Relaxed structures: Y2PtSi3

In Y2PtSi3, one Pt atom in 4 was replaced by Co, Ni or Cu. All runs used one cell of 24 atoms, in which the atoms and the lattice relaxed.

Y2PtSi3 (P6/mmm), relaxed in r2SCAN+rVV10 (our DFT code):
{"group": "P6/mmm", "cell": {"a": 8.087, "c": 4.096}, "sites": [["Pt", "2c", "1/3", "2/3", 0], ["Si", "6l", 0.1659, 0.3318, 0], ["Y", "1b", 0, 0, 0.5], ["Y", "3g", 0, 0.5, 0.5]]}

Y2PtSi3 (P6/mmm), relaxed in TM (VASP):
{"group": "P6/mmm", "cell": {"a": 8.082, "c": 4.03}, "sites": [["Pt", "2c", "1/3", "2/3", 0], ["Si", "6l", 0.1657, 0.3313, 0], ["Y", "1b", 0, 0, 0.5], ["Y", "3g", 0, 0.5, 0.5]]}

Co substituting for Pt in Y2PtSi3 (P6/mmm), 1 in 4, relaxed in r2SCAN (our DFT code):
{"group": "P-6m2", "cell": {"a": 8.06, "c": 8.198}, "sites": [["Co", "1a", 0, 0, 0], ["Pt", "1b", 0, 0, 0.5], ["Pt", "1e", "2/3", "1/3", 0], ["Pt", "1f", "2/3", "1/3", 0.5], ["Si", "3j", 0.0042, 0.5021, 0], ["Si", "3j", 0.1595, 0.3189, 0], ["Si", "3k", 0.001, 0.5005, 0.5], ["Si", "3k", 0.1678, 0.3357, 0.5], ["Y", "2h", "1/3", "2/3", 0.2485], ["Y", "6n", 0.329, 0.1645, 0.2463]]}

Co substituting for Pt in Y2PtSi3 (P6/mmm), 1 in 4, relaxed in PBEsol (our DFT code):
{"group": "P-6m2", "cell": {"a": 8.036, "c": 8.03}, "sites": [["Co", "1a", 0, 0, 0], ["Pt", "1b", 0, 0, 0.5], ["Pt", "1c", "1/3", "2/3", 0], ["Pt", "1d", "1/3", "2/3", 0.5], ["Si", "3j", 0.3192, 0.1596, 0], ["Si", "3j", 0.5023, 0.0045, 0], ["Si", "3k", 0.3357, 0.1679, 0.5], ["Si", "3k", 0.5005, 0.0009, 0.5], ["Y", "2i", "2/3", "1/3", 0.2486], ["Y", "6n", 0.1645, 0.329, 0.2465]]}

Co substituting for Pt in Y2PtSi3 (P6/mmm), 1 in 4, relaxed in LDA (VASP):
{"group": "P-6m2", "cell": {"a": 7.999, "c": 7.953}, "sites": [["Co", "1a", 0, 0, 0], ["Pt", "1b", 0, 0, 0.5], ["Pt", "1c", "1/3", "2/3", 0], ["Pt", "1d", "1/3", "2/3", 0.5], ["Si", "3j", 0.3189, 0.1594, 0], ["Si", "3j", 0.5025, 0.0051, 0], ["Si", "3k", 0.3361, 0.1681, 0.5], ["Si", "3k", 0.5007, 0.0013, 0.5], ["Y", "2i", "2/3", "1/3", 0.2485], ["Y", "6n", 0.1645, 0.329, 0.2465]]}

Co substituting for Pt in Y2PtSi3 (P6/mmm), 1 in 4, relaxed in r2SCAN+rVV10 (our DFT code):
{"group": "P-6m2", "cell": {"a": 8.048, "c": 8.156}, "sites": [["Co", "1a", 0, 0, 0], ["Pt", "1b", 0, 0, 0.5], ["Pt", "1c", "1/3", "2/3", 0], ["Pt", "1d", "1/3", "2/3", 0.5], ["Si", "3j", 0.319, 0.1595, 0], ["Si", "3j", 0.5022, 0.0043, 0], ["Si", "3k", 0.3358, 0.1679, 0.5], ["Si", "3k", 0.5005, 0.001, 0.5], ["Y", "2i", "2/3", "1/3", 0.2485], ["Y", "6n", 0.1646, 0.3291, 0.2464]]}

Co substituting for Pt in Y2PtSi3 (P6/mmm), 1 in 4, relaxed in TM (VASP):
{"group": "P-6m2", "cell": {"a": 8.043, "c": 8.023}, "sites": [["Co", "1a", 0, 0, 0], ["Pt", "1b", 0, 0, 0.5], ["Pt", "1c", "1/3", "2/3", 0], ["Pt", "1d", "1/3", "2/3", 0.5], ["Si", "3j", 0.3205, 0.1602, 0], ["Si", "3j", 0.5024, 0.0049, 0], ["Si", "3k", 0.3363, 0.1682, 0.5], ["Si", "3k", 0.5008, 0.0015, 0.5], ["Y", "2i", "2/3", "1/3", 0.2486], ["Y", "6n", 0.1645, 0.329, 0.2466]]}

Ni substituting for Pt in Y2PtSi3 (P6/mmm), 1 in 4, relaxed in r2SCAN (our DFT code):
{"group": "P-6m2", "cell": {"a": 8.058, "c": 8.212}, "sites": [["Ni", "1a", 0, 0, 0], ["Pt", "1b", 0, 0, 0.5], ["Pt", "1c", "1/3", "2/3", 0], ["Pt", "1d", "1/3", "2/3", 0.5], ["Si", "3j", 0.3216, 0.1608, 0], ["Si", "3j", 0.5017, 0.0035, 0], ["Si", "3k", 0.3352, 0.1676, 0.5], ["Si", "3k", 0.5005, 0.0011, 0.5], ["Y", "2i", "2/3", "1/3", 0.248], ["Y", "6n", 0.1658, 0.3315, 0.2483]]}

Ni substituting for Pt in Y2PtSi3 (P6/mmm), 1 in 4, relaxed in PBEsol (our DFT code):
{"group": "P-6m2", "cell": {"a": 8.035, "c": 8.045}, "sites": [["Ni", "1a", 0, 0, 0], ["Pt", "1b", 0, 0, 0.5], ["Pt", "1c", "1/3", "2/3", 0], ["Pt", "1d", "1/3", "2/3", 0.5], ["Si", "3j", 0.3213, 0.1607, 0], ["Si", "3j", 0.5019, 0.0039, 0], ["Si", "3k", 0.3353, 0.1676, 0.5], ["Si", "3k", 0.5005, 0.001, 0.5], ["Y", "2i", "2/3", "1/3", 0.248], ["Y", "6n", 0.1657, 0.3315, 0.2482]]}

Ni substituting for Pt in Y2PtSi3 (P6/mmm), 1 in 4, relaxed in LDA (VASP):
{"group": "P-6m2", "cell": {"a": 7.997, "c": 7.97}, "sites": [["Ni", "1a", 0, 0, 0], ["Pt", "1b", 0, 0, 0.5], ["Pt", "1c", "1/3", "2/3", 0], ["Pt", "1d", "1/3", "2/3", 0.5], ["Si", "3j", 0.3208, 0.1604, 0], ["Si", "3j", 0.5022, 0.0045, 0], ["Si", "3k", 0.3356, 0.1678, 0.5], ["Si", "3k", 0.5007, 0.0014, 0.5], ["Y", "2i", "2/3", "1/3", 0.2479], ["Y", "6n", 0.1658, 0.3315, 0.2482]]}

Ni substituting for Pt in Y2PtSi3 (P6/mmm), 1 in 4, relaxed in r2SCAN+rVV10 (our DFT code):
{"group": "P-6m2", "cell": {"a": 8.046, "c": 8.169}, "sites": [["Ni", "1a", 0, 0, 0], ["Pt", "1b", 0, 0, 0.5], ["Pt", "1c", "1/3", "2/3", 0], ["Pt", "1d", "1/3", "2/3", 0.5], ["Si", "3j", 0.3216, 0.1608, 0], ["Si", "3j", 0.5018, 0.0036, 0], ["Si", "3k", 0.3353, 0.1676, 0.5], ["Si", "3k", 0.5006, 0.0011, 0.5], ["Y", "2i", "2/3", "1/3", 0.248], ["Y", "6n", 0.1658, 0.3315, 0.2483]]}

Ni substituting for Pt in Y2PtSi3 (P6/mmm), 1 in 4, relaxed in TM (VASP):
{"group": "P-6m2", "cell": {"a": 8.04, "c": 8.036}, "sites": [["Ni", "1a", 0, 0, 0], ["Pt", "1b", 0, 0, 0.5], ["Pt", "1c", "1/3", "2/3", 0], ["Pt", "1d", "1/3", "2/3", 0.5], ["Si", "3j", 0.3226, 0.1613, 0], ["Si", "3j", 0.5021, 0.0042, 0], ["Si", "3k", 0.3358, 0.1679, 0.5], ["Si", "3k", 0.5008, 0.0016, 0.5], ["Y", "2i", "2/3", "1/3", 0.2481], ["Y", "6n", 0.1656, 0.3312, 0.2483]]}

Cu substituting for Pt in Y2PtSi3 (P6/mmm), 1 in 4, relaxed in r2SCAN (our DFT code):
{"group": "P-6m2", "cell": {"a": 8.07, "c": 8.221}, "sites": [["Cu", "1a", 0, 0, 0], ["Pt", "1b", 0, 0, 0.5], ["Pt", "1c", "1/3", "2/3", 0], ["Pt", "1d", "1/3", "2/3", 0.5], ["Si", "3j", 0.3278, 0.1639, 0], ["Si", "3j", 0.5009, 0.0018, 0], ["Si", "3k", 0.3349, 0.1675, 0.5], ["Si", "3k", 0.5006, 0.0011, 0.5], ["Y", "2i", "2/3", "1/3", 0.2482], ["Y", "6n", 0.1668, 0.3336, 0.2501]]}

Cu substituting for Pt in Y2PtSi3 (P6/mmm), 1 in 4, relaxed in PBEsol (our DFT code):
{"group": "P-6m2", "cell": {"a": 8.047, "c": 8.049}, "sites": [["Cu", "1a", 0, 0, 0], ["Pt", "1b", 0, 0, 0.5], ["Pt", "1c", "1/3", "2/3", 0], ["Pt", "1d", "1/3", "2/3", 0.5], ["Si", "3j", 0.327, 0.1635, 0], ["Si", "3j", 0.5011, 0.0023, 0], ["Si", "3k", 0.3349, 0.1675, 0.5], ["Si", "3k", 0.5005, 0.001, 0.5], ["Y", "2i", "2/3", "1/3", 0.2482], ["Y", "6n", 0.1667, 0.3334, 0.2498]]}

Cu substituting for Pt in Y2PtSi3 (P6/mmm), 1 in 4, relaxed in LDA (VASP):
{"group": "P-6m2", "cell": {"a": 8.01, "c": 7.973}, "sites": [["Cu", "1a", 0, 0, 0], ["Pt", "1b", 0, 0, 0.5], ["Pt", "1e", "2/3", "1/3", 0], ["Pt", "1f", "2/3", "1/3", 0.5], ["Si", "3j", 0.003, 0.5015, 0], ["Si", "3j", 0.1632, 0.3264, 0], ["Si", "3k", 0.0014, 0.5007, 0.5], ["Si", "3k", 0.1677, 0.3353, 0.5], ["Y", "2h", "1/3", "2/3", 0.2479], ["Y", "6n", 0.3334, 0.1667, 0.2497]]}

Cu substituting for Pt in Y2PtSi3 (P6/mmm), 1 in 4, relaxed in r2SCAN+rVV10 (our DFT code):
{"group": "P-6m2", "cell": {"a": 8.058, "c": 8.178}, "sites": [["Cu", "1a", 0, 0, 0], ["Pt", "1b", 0, 0, 0.5], ["Pt", "1c", "1/3", "2/3", 0], ["Pt", "1d", "1/3", "2/3", 0.5], ["Si", "3j", 0.3277, 0.1638, 0], ["Si", "3j", 0.501, 0.0019, 0], ["Si", "3k", 0.335, 0.1675, 0.5], ["Si", "3k", 0.5006, 0.0012, 0.5], ["Y", "2i", "2/3", "1/3", 0.2481], ["Y", "6n", 0.1668, 0.3336, 0.2501]]}

Cu substituting for Pt in Y2PtSi3 (P6/mmm), 1 in 4, relaxed in TM (VASP):
{"group": "P-6m2", "cell": {"a": 8.054, "c": 8.039}, "sites": [["Cu", "1a", 0, 0, 0], ["Pt", "1b", 0, 0, 0.5], ["Pt", "1e", "2/3", "1/3", 0], ["Pt", "1f", "2/3", "1/3", 0.5], ["Si", "3j", 0.0027, 0.5013, 0], ["Si", "3j", 0.164, 0.3281, 0], ["Si", "3k", 0.0016, 0.5008, 0.5], ["Si", "3k", 0.1678, 0.3355, 0.5], ["Y", "2h", "1/3", "2/3", 0.2482], ["Y", "6n", 0.333, 0.1665, 0.2498]]}
